Relaxed surfaces of Mn3Ta8S16 (Pmna)

Miller indices refer to the conventional cell with roughly a = 13.3 Å, b = 5.8 Å, c = 12.6 Å. A slab's termination, or an adsorbate's site, needn't be the most stable one. Unless it was free, the lattice is the bulk crystal's, which may come from another functional.

A (001) slab (6 Mn, 32 S and 16 Ta atoms, net moment 28 μB), relaxed in r2SCAN+rVV10 with the first 19 atoms held:
54
Lattice="5.7692 0 0 0 13.3472 0 0 0 27.4417" pbc="T T F"
S 1.887 3.374 12.136
S 4.778 4.991 12.143
S 1.922 6.674 12.117
S 4.778 8.356 12.143
S 1.887 9.974 12.136
S 1.885 0 12.162
S 4.817 1.679 12.161
S 4.817 11.668 12.161
Mn 2.885 1.794 13.721
Mn 0 6.674 13.721
Mn 2.885 11.553 13.721
S 3.884 0 15.279
S 0.952 1.679 15.28
S 3.882 3.374 15.305
S 0.991 4.991 15.298
S 3.847 6.674 15.325
S 0.991 8.356 15.298
S 3.882 9.974 15.305
S 0.952 11.668 15.28
Mn 5.742 0 7.755
S 1.927 0 9.036
S 4.764 1.704 9.015
S 1.893 3.335 9.025
S 4.8 5.005 9.024
S 1.919 6.674 9.028
S 4.8 8.342 9.024
S 1.893 10.013 9.025
S 4.764 11.644 9.015
Ta 5.717 0 10.631
Ta 2.855 1.694 10.584
Ta 5.751 3.344 10.584
Ta 2.88 4.992 10.563
Ta 5.758 6.674 10.552
Ta 2.88 8.355 10.563
Ta 5.751 10.003 10.584
Ta 2.855 11.653 10.584
Ta 2.891 5.002 16.849
Ta 2.891 8.345 16.849
Ta 0.042 0 16.855
Ta 2.869 1.664 16.866
Ta 0.038 3.331 16.865
Ta 0.063 6.674 16.869
Ta 0.038 10.016 16.865
Ta 2.869 11.683 16.866
S 3.864 0 18.384
S 0.976 1.658 18.419
S 3.874 3.304 18.443
S 0.952 4.994 18.449
S 3.908 6.674 18.399
S 0.952 8.353 18.449
S 3.874 10.043 18.443
S 0.976 11.689 18.419
Mn 2.894 4.975 19.834
Mn 2.894 8.372 19.834

A (001) slab (6 Mn, 32 S and 16 Ta atoms, net moment 29 μB), relaxed in r2SCAN+rVV10 with the first 27 atoms held:
54
Lattice="5.7692 0 0 0 13.3472 0 0 0 25.8832" pbc="T T F"
Ta 0.044 0 10.565
Ta 2.888 1.674 10.583
Ta 0.029 3.337 10.585
Ta 2.888 5 10.588
Ta 0.044 6.674 10.606
Ta 2.888 8.347 10.588
Ta 0.029 10.01 10.585
Ta 2.888 11.674 10.583
S 3.847 0 12.117
S 0.991 1.683 12.143
S 3.882 3.3 12.136
S 3.882 10.047 12.136
S 0.991 11.664 12.143
S 0.952 4.995 12.161
S 3.884 6.674 12.162
S 0.952 8.352 12.161
Mn 0 0 13.721
Mn 2.885 4.879 13.721
Mn 2.885 8.468 13.721
S 1.922 0 15.325
S 4.778 1.683 15.298
S 1.887 3.3 15.305
S 4.817 4.995 15.28
S 1.885 6.674 15.279
S 4.817 8.352 15.28
S 1.887 10.047 15.305
S 4.778 11.664 15.298
Mn 2.885 1.685 7.594
Mn 0.002 6.674 7.601
Mn 2.885 11.662 7.594
S 3.902 0 9.035
S 0.945 1.677 8.991
S 3.879 3.367 8.993
S 0.991 4.989 9.014
S 3.844 6.674 9.042
S 0.991 8.358 9.014
S 3.879 9.98 8.993
S 0.945 11.67 8.991
Ta 5.734 0 16.892
Ta 2.889 1.668 16.88
Ta 5.729 3.338 16.868
Ta 2.891 4.998 16.87
Ta 5.704 6.674 16.852
Ta 2.891 8.349 16.87
Ta 5.729 10.009 16.868
Ta 2.889 11.679 16.88
S 1.903 0 18.409
S 4.797 1.673 18.424
S 1.898 3.343 18.396
S 4.79 5.01 18.412
S 1.89 6.674 18.37
S 4.79 8.338 18.412
S 1.898 10.004 18.396
S 4.797 11.674 18.424

A (001) slab (12 Mn, 64 S and 32 Ta atoms, net moment 56.4 μB), relaxed in r2SCAN+rVV10:
108
Lattice="5.7692 0 0 0 26.6945 0 0 0 27.4417" pbc="T T F"
Mn 0.026 20.021 7.617
Mn 2.926 14.967 7.721
Mn 2.926 25.075 7.721
S 3.888 0.053 9.005
S 0.981 1.676 9.011
S 3.854 3.35 9.038
S 0.955 5.005 9.036
S 0.955 8.342 9.036
S 3.854 9.998 9.038
S 0.981 11.671 9.011
S 3.888 13.294 9.005
S 0.956 15.006 8.981
S 3.895 16.703 8.98
S 1.006 18.331 8.98
S 3.859 20.021 9
S 1.006 21.71 8.98
S 3.895 23.339 8.98
S 0.956 25.036 8.981
S 3.858 6.674 9.071
Ta 2.91 18.347 10.546
Ta 2.91 21.695 10.546
Ta 0.047 0.013 10.562
Ta 2.873 1.682 10.576
Ta 0.018 3.32 10.577
Ta 2.861 4.996 10.571
Ta 0.045 6.674 10.593
Ta 2.861 8.352 10.571
Ta 0.018 10.027 10.577
Ta 2.873 11.666 10.576
Ta 0.047 13.334 10.562
Ta 2.91 15.014 10.593
Ta 0.041 16.687 10.554
Ta 0.055 20.021 10.581
Ta 0.041 23.354 10.554
Ta 2.91 25.027 10.593
S 3.851 0.007 12.122
S 3.868 3.306 12.135
S 3.868 10.041 12.135
S 3.851 13.341 12.122
S 0.992 15.042 12.13
S 3.899 16.667 12.115
S 0.979 18.344 12.13
S 3.891 20.021 12.134
S 0.979 21.698 12.13
S 3.899 23.374 12.115
S 0.992 24.999 12.13
S 0.985 1.677 12.153
S 0.936 4.989 12.162
S 3.864 6.674 12.157
S 0.936 8.359 12.162
S 0.985 11.67 12.153
Mn 0 0 13.721
Mn 2.873 4.882 13.709
Mn 2.873 8.466 13.709
Mn 0 13.347 13.721
Mn 2.897 18.229 13.733
Mn 2.897 21.813 13.733
S 4.777 1.695 15.312
S 1.871 3.32 15.327
S 4.79 4.996 15.312
S 1.879 6.674 15.308
S 4.79 8.351 15.312
S 1.871 10.027 15.327
S 4.777 11.652 15.312
S 1.918 13.354 15.32
S 4.785 15.024 15.288
S 1.901 16.653 15.307
S 4.833 18.336 15.28
S 1.905 20.021 15.285
S 4.833 21.706 15.28
S 1.901 23.388 15.307
S 4.785 25.018 15.288
S 1.918 26.688 15.32
Ta 2.859 1.667 16.848
Ta 2.859 11.68 16.848
Ta 5.724 20.021 16.849
Ta 5.729 3.34 16.887
Ta 2.86 4.999 16.896
Ta 5.714 6.674 16.861
Ta 2.86 8.348 16.896
Ta 5.729 10.007 16.887
Ta 5.722 13.361 16.88
Ta 2.896 15.029 16.866
Ta 5.752 16.667 16.865
Ta 2.908 18.343 16.871
Ta 2.908 21.699 16.871
Ta 5.752 23.374 16.865
Ta 2.896 25.013 16.866
Ta 5.722 26.681 16.88
S 1.911 6.674 18.441
S 1.882 13.401 18.436
S 4.789 15.023 18.431
S 1.915 16.697 18.404
S 4.814 18.352 18.406
S 1.911 20.021 18.371
S 4.814 21.69 18.406
S 1.915 23.345 18.404
S 4.789 25.019 18.431
S 1.882 26.641 18.436
S 4.813 1.658 18.461
S 1.875 3.356 18.461
S 4.763 4.984 18.461
S 4.763 8.363 18.461
S 1.875 9.992 18.461
S 4.813 11.689 18.461
Mn 2.843 1.62 19.72
Mn 2.843 11.727 19.72
Mn 5.744 6.674 19.825
